Relaxed surfaces of NaYS2 (R-3m)

Miller indices refer to the conventional cell with roughly a = 4.0 Å, c = 19.9 Å. A slab's termination, or an adsorbate's site, needn't be the most stable one. Unless it was free, the lattice is the bulk crystal's, which may come from another functional.

A (10-14) slab (6 Na, 12 S and 6 Y atoms), relaxed in r2SCAN:
24
Lattice="3.9727 0 0 0 8.0429 0 0 0 29.5882" pbc="T T F"
S 0 4.317 7.598
Na 1.986 2.207 7.708
S 0 8.016 7.787
Y 1.986 6.089 7.884
Y 0 0.132 10.525
Na 0 4.109 10.515
S 1.986 6.251 10.523
S 1.986 2.006 10.626
S 0 0.17 13.284
Y 1.986 2.064 13.381
Na 1.986 6.084 13.402
S 0 3.959 13.461
S 1.986 2.121 16.127
Y 0 4.017 16.207
Na 0 8.039 16.186
S 1.986 5.91 16.304
S 0 4.075 18.963
Na 1.986 1.971 19.074
Y 1.986 5.949 19.063
S 0 7.873 19.065
Y 0 8.034 21.704
S 1.986 6.108 21.801
Na 0 3.873 21.88
S 1.986 1.763 21.99

A (10-17) slab (14 Na, 28 S and 14 Y atoms), relaxed in r2SCAN:
56
Lattice="7.9454 0 0 -1.9864 10.3966 0 0 0 30.6035" pbc="T T F"
Na 5.958 10.013 7.788
S -0.027 8.235 8.302
S 4 8.234 8.303
Y 1.985 6.478 8.91
Y 5.961 6.436 8.972
S 0.015 4.658 9.134
S 3.958 4.674 9.146
Na 2.018 2.781 9.881
Na 5.925 2.777 9.876
S -0.001 0.676 10.387
S 3.973 0.677 10.474
Y 0.021 9.229 10.854
Y 3.952 9.226 10.855
S 1.984 7.372 11.4
S 5.961 7.384 11.434
Na 0.004 5.309 12.018
Na 3.969 5.314 12.021
S 1.983 3.302 12.684
S 5.962 3.303 12.679
Y 3.973 1.446 13.098
Y -0.001 1.454 13.091
S -0.009 10.002 13.509
S 3.981 10 13.512
Na 1.985 7.986 14.229
Na 5.961 7.987 14.232
S 0.002 5.955 14.887
S 3.97 5.951 14.87
Y 1.989 4.098 15.304
Y 5.956 4.101 15.299
S -0.002 2.244 15.716
S 3.975 2.248 15.734
Na 1.985 0.212 16.372
Na 5.961 0.213 16.374
S 1.978 8.596 17.092
S 5.968 8.594 17.094
Y 0.001 6.745 17.512
Y 3.972 6.754 17.505
S 1.983 4.896 17.925
S 5.962 4.898 17.92
Na -0.004 2.89 18.586
Na 3.977 2.885 18.583
S 1.985 0.815 19.169
S 5.961 0.828 19.203
Y 2.007 9.369 19.749
Y 5.938 9.367 19.749
S 3.972 7.522 20.13
S 0.001 7.524 20.216
Na 2.02 5.422 20.727
Na 5.928 5.418 20.723
S -0.015 3.541 21.47
S 3.988 3.525 21.457
Y 1.984 1.763 21.631
Y 5.961 1.721 21.693
S -1.96 10.361 22.302
S 1.959 10.362 22.301
Na 0.001 8.583 22.815

A (0001) slab (4 Na, 8 S and 4 Y atoms), relaxed in r2SCAN:
16
Lattice="3.9727 0 0 0 6.8809 0 0 0 28.5129" pbc="T T F"
Na 0 0.035 8.064
S 1.986 5.749 9.397
S 0 2.281 9.463
Y 0 4.56 10.915
Y 1.986 1.171 10.975
S 1.986 3.467 12.455
S 0 6.854 12.461
Na 0 2.288 14.261
Na 1.986 5.739 14.252
S 1.986 1.174 16.052
S 0 4.561 16.058
Y 0 6.857 17.538
Y 1.986 3.468 17.597
S 1.986 5.746 19.049
S 0 2.279 19.116
Na 1.986 1.112 20.449

A (1 0 -1 10) slab (7 Na, 14 S and 7 Y atoms), relaxed in r2SCAN:
28
Lattice="3.9727 0 0 0 13.235 0 0 0 27.0811" pbc="T T F"
S 0 2.204 7.713
Y 1.986 0.601 8.57
Na 0 7.075 8.616
S 0 12.059 9.107
S 1.986 5.425 9.303
Y 0 3.594 9.958
Na 1.986 10.441 10.2
S 1.986 1.925 10.891
S 0 8.397 11.034
Na 0 0.011 11.816
Y 1.986 6.585 11.801
S 0 4.867 12.494
S 1.986 11.354 12.856
Na 1.986 2.981 13.541
Y 0 9.599 13.541
S 1.986 7.843 14.225
S 0 1.095 14.587
Na 0 5.951 15.265
Y 1.986 12.612 15.28
S 0 10.8 16.047
S 1.986 4.037 16.191
Na 1.986 8.756 16.881
Y 0 2.369 17.123
S 1.986 0.537 17.779
S 0 7.138 17.974
Y 1.986 5.362 18.511
Na 0 12.123 18.465
S 0 3.759 19.368
